Relaxed point defects in Pt5Te4 (P21/c)

Each is one defect in a periodic cell, named by the atoms that it adds and removes. Nearby atoms may have rearranged, and its site needn't be the most stable one. Unless it was free, the lattice is the bulk crystal's, which may come from another functional.

One interstitial Fe atom (FePt40Te32, net moment 3.5 μB), relaxed in r2SCAN with the lattice free:
73
Lattice="6.9224 9.9048 -0.0011 -0.0187 19.8226 0.0086 18.4142 19.8109 11.5472" pbc="T T T"
Pt 2.274 8.25 0.031
Pt 2.254 13.173 0.017
Pt 2.306 3.272 0.052
Pt 2.251 18.174 0.066
Te 6 12.946 1.532
Te 5.974 8.119 1.581
Te 3.233 10.116 1.64
Te 6.003 18.11 1.604
Te 5.972 22.968 1.587
Te 3.264 5.161 1.651
Te 3.11 15.014 1.653
Te 3.256 20.027 1.662
Pt 8.084 16.535 1.941
Pt 8.094 11.539 1.973
Fe 5.61 15.481 1.978
Pt 8.045 21.474 1.956
Pt 8.016 26.46 1.982
Pt 11.528 19.005 3.788
Pt 11.519 28.926 3.825
Pt 11.512 33.868 3.801
Pt 11.519 23.948 3.915
Te 9.422 12.591 4.116
Te 9.413 17.564 4.104
Te 9.394 22.498 4.127
Te 9.406 27.47 4.131
Te 6.675 20.509 4.193
Te 13.604 20.484 4.199
Te 6.662 25.452 4.187
Te 13.621 25.471 4.33
Pt 10.391 15.686 5.7
Pt 10.382 20.628 5.712
Pt 10.379 30.551 5.722
Pt 12.665 17.336 5.761
Pt 14.945 18.989 5.839
Pt 12.66 22.278 5.809
Pt 10.375 25.602 5.753
Pt 12.642 27.291 5.838
Pt 14.931 28.916 5.838
Pt 12.65 32.213 5.774
Pt 14.921 33.864 5.839
Pt 14.953 23.912 5.879
Te 11.727 14.193 7.346
Te 11.724 19.136 7.347
Te 15.927 22.05 7.44
Te 15.911 27.036 7.419
Te 15.909 31.99 7.429
Te 18.643 34.006 7.393
Te 15.903 36.943 7.439
Te 18.621 38.992 7.401
Pt 13.805 15.676 7.734
Pt 13.801 20.617 7.743
Pt 13.8 25.588 7.776
Pt 13.793 30.552 7.754
Pt 17.284 23.098 9.539
Pt 17.274 28.079 9.536
Pt 17.263 33.024 9.567
Pt 17.26 37.974 9.577
Te 19.354 26.582 9.914
Te 22.071 29.485 9.863
Te 19.342 31.53 9.906
Te 22.092 34.463 9.879
Te 22.075 39.418 9.883
Te 19.349 41.437 9.947
Te 22.071 44.372 9.888
Te 19.334 36.487 9.963
Pt 23.038 31.348 11.43
Pt 23.028 36.386 11.445
Pt 18.462 24.721 11.475
Pt 18.424 29.749 11.495
Pt 18.393 34.676 11.541
Pt 18.401 39.636 11.542
Pt 23.061 41.285 11.477
Pt 23.05 46.245 11.484
